Relaxed structures: Rb2Cu2HfS4

A uniaxial stress strained Rb2Cu2HfS4 along [001]. Positive strain is tensile. Indices refer to the conventional cell of the ordered crystal (C222). The atoms and the rest of the lattice relaxed, so that the only stress is the imposed one.

Rb2Cu2HfS4 (C222), relaxed in LDA+U (VASP):
{"group": "C222", "cell": {"a": 5.574, "b": 12.944, "c": 5.578}, "sites": [["Cu", "2a", 0, 0, 0], ["Cu", "2c", 0, 0.5, 0.5], ["Hf", "2b", 0, 0.5, 0], ["Rb", "4k", 0.25, 0.25, 0.2636], ["S", "8l", 0.2492, 0.0989, 0.7502]]}

Rb2Cu2HfS4 (C222), relaxed in r2SCAN+SOC (our DFT code):
{"group": "C222", "cell": {"a": 5.696, "b": 13.434, "c": 5.698}, "sites": [["Cu", "2a", 0, 0, 0], ["Cu", "2c", 0, 0.5, 0.5], ["Hf", "2b", 0, 0.5, 0], ["Rb", "4k", 0.25, 0.25, 0.263], ["S", "8l", 0.2475, 0.4031, 0.7532]]}

Rb2Cu2HfS4 (C222), relaxed in r2SCAN-L (VASP):
{"group": "C222", "cell": {"a": 5.696, "b": 13.359, "c": 5.696}, "sites": [["Cu", "2a", 0, 0, 0], ["Cu", "2c", 0, 0.5, 0.5], ["Hf", "2b", 0, 0.5, 0], ["Rb", "4k", 0.25, 0.25, 0.2632], ["S", "8l", 0.2471, 0.4016, 0.7537]]}

Rb2Cu2HfS4 (C222), relaxed in HSEsol (our DFT code):
{"group": "C222", "cell": {"a": 5.673, "b": 13.255, "c": 5.674}, "sites": [["Cu", "2a", 0, 0, 0], ["Cu", "2c", 0, 0.5, 0.5], ["Hf", "2b", 0, 0.5, 0], ["Rb", "4k", 0.25, 0.25, 0.2634], ["S", "8l", 0.2468, 0.4021, 0.7539]]}

Rb2Cu2HfS4 (C222), relaxed in AM05 (SIESTA):
{"group": "C222", "cell": {"a": 5.676, "b": 13.206, "c": 5.675}, "sites": [["Cu", "2a", 0, 0, 0], ["Cu", "2c", 0, 0.5, 0.5], ["Hf", "2b", 0, 0.5, 0], ["Rb", "4k", 0.25, 0.25, 0.2601], ["S", "8l", 0.2482, 0.4021, 0.7524]]}

Rb2Cu2HfS4 (C222), -1.5% uniaxial strain along [001], relaxed in HSE06 (our DFT code):
{"group": "C222", "cell": {"a": 5.782, "b": 13.569, "c": 5.679}, "sites": [["Cu", "2a", 0, 0, 0], ["Cu", "2c", 0, 0.5, 0.5], ["Hf", "2b", 0, 0.5, 0], ["Rb", "4k", 0.25, 0.25, 0.2621], ["S", "8l", 0.2439, 0.4027, 0.7557]]}

Rb2Cu2HfS4 (C222), -1.5% uniaxial strain along [001], relaxed in PBEsol (our DFT code):
{"group": "C222", "cell": {"a": 5.646, "b": 13.284, "c": 5.551}, "sites": [["Cu", "2a", 0, 0, 0], ["Cu", "2c", 0, 0.5, 0.5], ["Hf", "2b", 0, 0.5, 0], ["Rb", "4k", 0.25, 0.25, 0.2601], ["S", "8l", 0.249, 0.0976, 0.7492]]}

Rb2Cu2HfS4 (C222), -1.5% uniaxial strain along [001], relaxed in r2SCAN (our DFT code):
{"group": "C222", "cell": {"a": 5.711, "b": 13.5, "c": 5.615}, "sites": [["Cu", "2a", 0, 0, 0], ["Cu", "2c", 0, 0.5, 0.5], ["Hf", "2b", 0, 0.5, 0], ["Rb", "4k", 0.25, 0.25, 0.2617], ["S", "8l", 0.2481, 0.4029, 0.7521]]}

Rb2Cu2HfS4 (C222), -1.5% uniaxial strain along [001], relaxed in LDA+U (VASP):
{"group": "C222", "cell": {"a": 5.583, "b": 13.019, "c": 5.494}, "sites": [["Cu", "2a", 0, 0, 0], ["Cu", "2c", 0, 0.5, 0.5], ["Hf", "2b", 0, 0.5, 0], ["Rb", "4k", 0.25, 0.25, 0.2619], ["S", "8l", 0.2487, 0.0991, 0.7491]]}

Rb2Cu2HfS4 (C222), -1.5% uniaxial strain along [001], relaxed in r2SCAN+SOC (our DFT code):
{"group": "C222", "cell": {"a": 5.709, "b": 13.5, "c": 5.613}, "sites": [["Cu", "2a", 0, 0, 0], ["Cu", "2c", 0, 0.5, 0.5], ["Hf", "2b", 0, 0.5, 0], ["Rb", "4k", 0.25, 0.25, 0.2616], ["S", "8l", 0.248, 0.4029, 0.7522]]}

Rb2Cu2HfS4 (C222), -1.5% uniaxial strain along [001], relaxed in r2SCAN-L (VASP):
{"group": "C222", "cell": {"a": 5.708, "b": 13.423, "c": 5.611}, "sites": [["Cu", "2a", 0, 0, 0], ["Cu", "2c", 0, 0.5, 0.5], ["Hf", "2b", 0, 0.5, 0], ["Rb", "4k", 0.25, 0.25, 0.2618], ["S", "8l", 0.2477, 0.4014, 0.7527]]}

Rb2Cu2HfS4 (C222), -1.5% uniaxial strain along [001], relaxed in HSEsol (our DFT code):
{"group": "C222", "cell": {"a": 5.684, "b": 13.321, "c": 5.589}, "sites": [["Cu", "2a", 0, 0, 0], ["Cu", "2c", 0, 0.5, 0.5], ["Hf", "2b", 0, 0.5, 0], ["Rb", "4k", 0.25, 0.25, 0.262], ["S", "8l", 0.2472, 0.4019, 0.7527]]}

Rb2Cu2HfS4 (C222), +1.5% uniaxial strain along [001], relaxed in HSE06 (our DFT code):
{"group": "C222", "cell": {"a": 5.756, "b": 13.457, "c": 5.852}, "sites": [["Cu", "2a", 0, 0, 0], ["Cu", "2c", 0, 0.5, 0.5], ["Hf", "2b", 0, 0.5, 0], ["Rb", "4k", 0.25, 0.25, 0.264], ["S", "8l", 0.2432, 0.403, 0.7582]]}

Rb2Cu2HfS4 (C222), +1.5% uniaxial strain along [001], relaxed in PBEsol (our DFT code):
{"group": "C222", "cell": {"a": 5.623, "b": 13.153, "c": 5.721}, "sites": [["Cu", "2a", 0, 0, 0], ["Cu", "2c", 0, 0.5, 0.5], ["Hf", "2b", 0, 0.5, 0], ["Rb", "4k", 0.25, 0.25, 0.2628], ["S", "8l", 0.25, 0.4028, 0.7512]]}

Rb2Cu2HfS4 (C222), +1.5% uniaxial strain along [001], relaxed in r2SCAN (our DFT code):
{"group": "C222", "cell": {"a": 5.686, "b": 13.372, "c": 5.786}, "sites": [["Cu", "2a", 0, 0, 0], ["Cu", "2c", 0, 0.5, 0.5], ["Hf", "2b", 0, 0.5, 0], ["Rb", "4k", 0.25, 0.25, 0.2644], ["S", "8l", 0.2472, 0.4033, 0.7542]]}

Rb2Cu2HfS4 (C222), +1.5% uniaxial strain along [001], relaxed in LDA+U (VASP):
{"group": "C222", "cell": {"a": 5.565, "b": 12.871, "c": 5.662}, "sites": [["Cu", "2a", 0, 0, 0], ["Cu", "2c", 0, 0.5, 0.5], ["Hf", "2b", 0, 0.5, 0], ["Rb", "4k", 0.25, 0.25, 0.2653], ["S", "8l", 0.2496, 0.0988, 0.7513]]}

Rb2Cu2HfS4 (C222), +1.5% uniaxial strain along [001], relaxed in r2SCAN+SOC (our DFT code):
{"group": "C222", "cell": {"a": 5.685, "b": 13.373, "c": 5.784}, "sites": [["Cu", "2a", 0, 0, 0], ["Cu", "2c", 0, 0.5, 0.5], ["Hf", "2b", 0, 0.5, 0], ["Rb", "4k", 0.25, 0.25, 0.2643], ["S", "8l", 0.2471, 0.4033, 0.7543]]}

Rb2Cu2HfS4 (C222), +1.5% uniaxial strain along [001], relaxed in r2SCAN-L (VASP):
{"group": "C222", "cell": {"a": 5.686, "b": 13.309, "c": 5.782}, "sites": [["Cu", "2a", 0, 0, 0], ["Cu", "2c", 0, 0.5, 0.5], ["Hf", "2b", 0, 0.5, 0], ["Rb", "4k", 0.25, 0.25, 0.2644], ["S", "8l", 0.2466, 0.4018, 0.7547]]}

Rb2Cu2HfS4 (C222), +1.5% uniaxial strain along [001], relaxed in HSEsol (our DFT code):
{"group": "C222", "cell": {"a": 5.662, "b": 13.195, "c": 5.759}, "sites": [["Cu", "2a", 0, 0, 0], ["Cu", "2c", 0, 0.5, 0.5], ["Hf", "2b", 0, 0.5, 0], ["Rb", "4k", 0.25, 0.25, 0.2645], ["S", "8l", 0.2464, 0.4022, 0.755]]}

Rb2Cu2HfS4 (C222), +3% uniaxial strain along [001], relaxed in HSE06 (our DFT code):
{"group": "C222", "cell": {"a": 5.745, "b": 13.407, "c": 5.939}, "sites": [["Cu", "2a", 0, 0, 0], ["Cu", "2c", 0, 0.5, 0.5], ["Hf", "2b", 0, 0.5, 0], ["Rb", "4k", 0.25, 0.25, 0.2649], ["S", "8l", 0.2428, 0.4033, 0.7594]]}

Rb2Cu2HfS4 (C222), +3% uniaxial strain along [001], relaxed in PBEsol (our DFT code):
{"group": "C222", "cell": {"a": 5.612, "b": 13.095, "c": 5.805}, "sites": [["Cu", "2a", 0, 0, 0], ["Cu", "2c", 0, 0.5, 0.5], ["Hf", "2b", 0, 0.5, 0], ["Rb", "4k", 0.25, 0.25, 0.2641], ["S", "8l", 0.2495, 0.403, 0.7523]]}

Rb2Cu2HfS4 (C222), +3% uniaxial strain along [001], relaxed in r2SCAN (our DFT code):
{"group": "C222", "cell": {"a": 5.675, "b": 13.316, "c": 5.871}, "sites": [["Cu", "2a", 0, 0, 0], ["Cu", "2c", 0, 0.5, 0.5], ["Hf", "2b", 0, 0.5, 0], ["Rb", "4k", 0.25, 0.25, 0.2657], ["S", "8l", 0.2467, 0.4035, 0.7553]]}

Rb2Cu2HfS4 (C222), +3% uniaxial strain along [001], relaxed in LDA+U (VASP):
{"group": "C222", "cell": {"a": 5.556, "b": 12.803, "c": 5.745}, "sites": [["Cu", "2a", 0, 0, 0], ["Cu", "2c", 0, 0.5, 0.5], ["Hf", "2b", 0, 0.5, 0], ["Rb", "4k", 0.25, 0.25, 0.267], ["S", "8l", 0.25, 0.4014, 0.7524]]}

Rb2Cu2HfS4 (C222), +3% uniaxial strain along [001], relaxed in r2SCAN+SOC (our DFT code):
{"group": "C222", "cell": {"a": 5.674, "b": 13.316, "c": 5.869}, "sites": [["Cu", "2a", 0, 0, 0], ["Cu", "2c", 0, 0.5, 0.5], ["Hf", "2b", 0, 0.5, 0], ["Rb", "4k", 0.25, 0.25, 0.2656], ["S", "8l", 0.2466, 0.4035, 0.7554]]}

Rb2Cu2HfS4 (C222), +3% uniaxial strain along [001], relaxed in r2SCAN-L (VASP):
{"group": "C222", "cell": {"a": 5.668, "b": 13.21, "c": 5.867}, "sites": [["Cu", "2a", 0, 0, 0], ["Cu", "2c", 0, 0.5, 0.5], ["Hf", "2b", 0, 0.5, 0], ["Rb", "4k", 0.25, 0.25, 0.266], ["S", "8l", 0.2463, 0.4018, 0.7557]]}

Rb2Cu2HfS4 (C222), +3% uniaxial strain along [001], relaxed in HSEsol (our DFT code):
{"group": "C222", "cell": {"a": 5.652, "b": 13.14, "c": 5.844}, "sites": [["Cu", "2a", 0, 0, 0], ["Cu", "2c", 0, 0.5, 0.5], ["Hf", "2b", 0, 0.5, 0], ["Rb", "4k", 0.25, 0.25, 0.2657], ["S", "8l", 0.246, 0.4025, 0.7563]]}

Rb2Cu2HfS4 (C222), +3% uniaxial strain along [001], relaxed in AM05 (SIESTA):
{"group": "C222", "cell": {"a": 5.653, "b": 13.09, "c": 5.845}, "sites": [["Cu", "2a", 0, 0, 0], ["Cu", "2c", 0, 0.5, 0.5], ["Hf", "2b", 0, 0.5, 0], ["Rb", "4k", 0.25, 0.25, 0.2619], ["S", "8l", 0.2473, 0.4026, 0.7545]]}

Rb2Cu2HfS4 (C222), +3% uniaxial strain along [001], other dimensions held, relaxed in HSE06 (our DFT code):
{"group": "C222", "cell": {"a": 5.768, "b": 13.512, "c": 5.939}, "sites": [["Cu", "2a", 0, 0, 0], ["Cu", "2c", 0, 0.5, 0.5], ["Hf", "2b", 0, 0.5, 0], ["Rb", "4k", 0.25, 0.25, 0.264], ["S", "8l", 0.2422, 0.4038, 0.7598]]}

Rb2Cu2HfS4 (C222), +3% uniaxial strain along [001], other dimensions held, relaxed in PBEsol (our DFT code):
{"group": "C222", "cell": {"a": 5.634, "b": 13.216, "c": 5.805}, "sites": [["Cu", "2a", 0, 0, 0], ["Cu", "2c", 0, 0.5, 0.5], ["Hf", "2b", 0, 0.5, 0], ["Rb", "4k", 0.25, 0.25, 0.2634], ["S", "8l", 0.249, 0.4037, 0.7526]]}

Rb2Cu2HfS4 (C222), +3% uniaxial strain along [001], other dimensions held, relaxed in r2SCAN (our DFT code):
{"group": "C222", "cell": {"a": 5.698, "b": 13.434, "c": 5.871}, "sites": [["Cu", "2a", 0, 0, 0], ["Cu", "2c", 0, 0.5, 0.5], ["Hf", "2b", 0, 0.5, 0], ["Rb", "4k", 0.25, 0.25, 0.2649], ["S", "8l", 0.2461, 0.4042, 0.7557]]}

Rb2Cu2HfS4 (C222), +3% uniaxial strain along [001], other dimensions held, relaxed in LDA+U (VASP):
{"group": "C222", "cell": {"a": 5.574, "b": 12.944, "c": 5.745}, "sites": [["Cu", "2a", 0, 0, 0], ["Cu", "2c", 0, 0.5, 0.5], ["Hf", "2b", 0, 0.5, 0], ["Rb", "4k", 0.25, 0.25, 0.2662], ["S", "8l", 0.2493, 0.4021, 0.7528]]}

Rb2Cu2HfS4 (C222), +3% uniaxial strain along [001], other dimensions held, relaxed in r2SCAN+SOC (our DFT code):
{"group": "C222", "cell": {"a": 5.697, "b": 13.434, "c": 5.869}, "sites": [["Cu", "2a", 0, 0, 0], ["Cu", "2c", 0, 0.5, 0.5], ["Hf", "2b", 0, 0.5, 0], ["Rb", "4k", 0.25, 0.25, 0.2648], ["S", "8l", 0.246, 0.4042, 0.7558]]}

Rb2Cu2HfS4 (C222), +3% uniaxial strain along [001], other dimensions held, relaxed in r2SCAN-L (VASP):
{"group": "C222", "cell": {"a": 5.696, "b": 13.359, "c": 5.867}, "sites": [["Cu", "2a", 0, 0, 0], ["Cu", "2c", 0, 0.5, 0.5], ["Hf", "2b", 0, 0.5, 0], ["Rb", "4k", 0.25, 0.25, 0.265], ["S", "8l", 0.2455, 0.4026, 0.7562]]}

Rb2Cu2HfS4 (C222), +3% uniaxial strain along [001], other dimensions held, relaxed in HSEsol (our DFT code):
{"group": "C222", "cell": {"a": 5.673, "b": 13.256, "c": 5.844}, "sites": [["Cu", "2a", 0, 0, 0], ["Cu", "2c", 0, 0.5, 0.5], ["Hf", "2b", 0, 0.5, 0], ["Rb", "4k", 0.25, 0.25, 0.2648], ["S", "8l", 0.2454, 0.4031, 0.7566]]}
